Relaxed crystal structures

Sc5Se4S (I4/m), relaxed in r2SCAN:
{"group": "I4/m", "cell": {"a": 8.586, "c": 5.397}, "sites": [["Sc", "2a", 0, 0, 0], ["Sc", "8h", 0.2261, 0.4062, 0], ["Se", "8h", 0.0937, 0.6969, 0], ["S", "2b", 0, 0, 0.5]]}

Co9Se6S2 (Fm-3m), relaxed in r2SCAN:
{"group": "Fm-3m", "cell": {"a": 10.208}, "sites": [["Co", "4b", 0.5, 0.5, 0.5], ["Co", "32f", 0.1272, 0.1272, 0.1272], ["S", "8c", 0.25, 0.25, 0.25], ["Se", "24e", 0.2656, 0, 0]]}

Ti3Se2S2 (C2/m), relaxed in r2SCAN:
{"group": "I2/m", "cell": {"a": 6.315, "b": 3.537, "c": 11.841, "beta": 88.76}, "sites": [["Ti", "2a", 0, 0, 0], ["Ti", "4i", 0.9495, 0, 0.2556], ["Se", "4i", 0.3286, 0, 0.3669], ["S", "4i", 0.3267, 0, 0.8814]]}

La2SeS2 (Pnma), relaxed in r2SCAN:
{"group": "Pnma", "cell": {"a": 7.787, "b": 4.168, "c": 16.15}, "sites": [["La", "4c", 0.1417, 0.25, 0.2064], ["La", "4c", 0.7529, 0.25, 0.5428], ["Se", "4c", 0.0079, 0.25, 0.3903], ["S", "4c", 0.8743, 0.25, 0.9315], ["S", "4c", 0.1494, 0.25, 0.7815]]}

USeS (Pnma), relaxed in r2SCAN:
{"group": "Pnma", "cell": {"a": 7.383, "b": 4.183, "c": 8.667}, "sites": [["U", "4c", 0.2692, 0.25, 0.1245], ["S", "4c", 0.1437, 0.25, 0.432], ["Se", "4c", 0.0302, 0.25, 0.835]]}

Ni3SeS (R3), relaxed in PBEsol:
{"group": "R3", "cell": {"a": 5.788, "c": 7.036}, "sites": [["Ni", "9b", 0.2595, 0.0169, 0.5], ["S", "3a", 0, 0, 0.2579], ["Se", "3a", 0, 0, 0.7667]]}

La11Se8S8 (P-4), relaxed in r2SCAN:
{"group": "P-4", "cell": {"a": 8.97, "c": 8.898}, "sites": [["La", "1d", 0.5, 0.5, 0.5], ["La", "2g", 0, 0.5, 0.7457], ["La", "4h", 0.3534, 0.7634, 0.8838], ["La", "4h", 0.882, 0.2361, 0.3536], ["S", "4h", 0.0765, 0.8143, 0.6785], ["S", "4h", 0.3326, 0.0762, 0.9584], ["Se", "4h", 0.5745, 0.326, 0.1989], ["Se", "4h", 0.8246, 0.5677, 0.4417]]}

Y5Se2S5 (C2/m), relaxed in PBEsol:
{"group": "C2/m", "cell": {"a": 12.866, "b": 3.821, "c": 11.496, "beta": 104.48}, "sites": [["Y", "2a", 0, 0, 0], ["Y", "4i", 0.1121, 0, 0.4224], ["Y", "4i", 0.3081, 0, 0.2026], ["Se", "4i", 0.3366, 0, 0.946], ["S", "4i", 0.259, 0, 0.6444], ["S", "4i", 0.9607, 0, 0.2173], ["S", "2d", 0, 0.5, 0.5]]}

Nd11Se8S8 (P-4), relaxed in r2SCAN:
{"group": "P-4", "cell": {"a": 8.802, "c": 8.736}, "sites": [["Nd", "1d", 0.5, 0.5, 0.5], ["Nd", "2g", 0, 0.5, 0.748], ["Nd", "4h", 0.3538, 0.7639, 0.8831], ["Nd", "4h", 0.8826, 0.2363, 0.3538], ["S", "4h", 0.0762, 0.8141, 0.679], ["S", "4h", 0.33, 0.0753, 0.9586], ["Se", "4h", 0.5742, 0.3255, 0.1982], ["Se", "4h", 0.8239, 0.567, 0.4411]]}

La11Se12S4 (P-4), relaxed in PBEsol:
{"group": "P-4", "cell": {"a": 8.913, "c": 8.799}, "sites": [["La", "1d", 0.5, 0.5, 0.5], ["La", "2g", 0, 0.5, 0.7526], ["La", "4h", 0.3611, 0.7629, 0.8848], ["La", "4h", 0.8774, 0.2466, 0.3551], ["Se", "4h", 0.0787, 0.8202, 0.6898], ["S", "4h", 0.3399, 0.0819, 0.9574], ["Se", "4h", 0.5745, 0.3308, 0.2011], ["Se", "4h", 0.8261, 0.5723, 0.4477]]}

La5Se2S5 (C2/m), relaxed in r2SCAN:
{"group": "C2/m", "cell": {"a": 13.912, "b": 4.112, "c": 12.111, "beta": 104.95}, "sites": [["La", "2a", 0, 0, 0], ["La", "4i", 0.1115, 0, 0.4211], ["La", "4i", 0.3082, 0, 0.2021], ["Se", "4i", 0.3381, 0, 0.9454], ["S", "4i", 0.2597, 0, 0.6435], ["S", "4i", 0.9561, 0, 0.2166], ["S", "2d", 0, 0.5, 0.5]]}

La5Se2S5 (C2/m), relaxed in PBEsol:
{"group": "C2/m", "cell": {"a": 13.743, "b": 4.059, "c": 11.893, "beta": 105.16}, "sites": [["La", "2a", 0, 0, 0], ["La", "4i", 0.1119, 0, 0.4212], ["La", "4i", 0.3085, 0, 0.2039], ["Se", "4i", 0.3372, 0, 0.946], ["S", "4i", 0.2608, 0, 0.645], ["S", "4i", 0.9557, 0, 0.2169], ["S", "2d", 0, 0.5, 0.5]]}

La5Se5S2 (C2/m), relaxed in PBEsol:
{"group": "C2/m", "cell": {"a": 13.922, "b": 4.14, "c": 12.186, "beta": 106.51}, "sites": [["La", "2a", 0, 0, 0], ["La", "4i", 0.1104, 0, 0.4139], ["La", "4i", 0.3105, 0, 0.1947], ["Se", "4i", 0.3383, 0, 0.9484], ["Se", "4i", 0.2591, 0, 0.6502], ["S", "4i", 0.9553, 0, 0.211], ["Se", "2d", 0, 0.5, 0.5]]}

La11Se8S8 (C2), relaxed in r2SCAN:
{"group": "C2", "cell": {"a": 12.77, "b": 8.876, "c": 12.682, "beta": 90.06}, "sites": [["La", "2b", 0, 0.5, 0.5], ["La", "4c", 0.305, 0.8687, 0.054], ["La", "4c", 0.8104, 0.8818, 0.5641], ["La", "4c", 0.0618, 0.6421, 0.1752], ["La", "4c", 0.5508, 0.6232, 0.7175], ["La", "4c", 0.7477, 0.7556, 0.2413], ["S", "4c", 0.87, 0.6853, 0.0539], ["S", "4c", 0.0564, 0.3215, 0.1259], ["S", "4c", 0.1343, 0.9553, 0.2029], ["S", "4c", 0.7937, 0.0516, 0.1263], ["Se", "4c", 0.3772, 0.7032, 0.554], ["Se", "4c", 0.551, 0.3081, 0.6271], ["Se", "4c", 0.6216, 0.9488, 0.7005], ["Se", "4c", 0.303, 0.058, 0.6277]]}
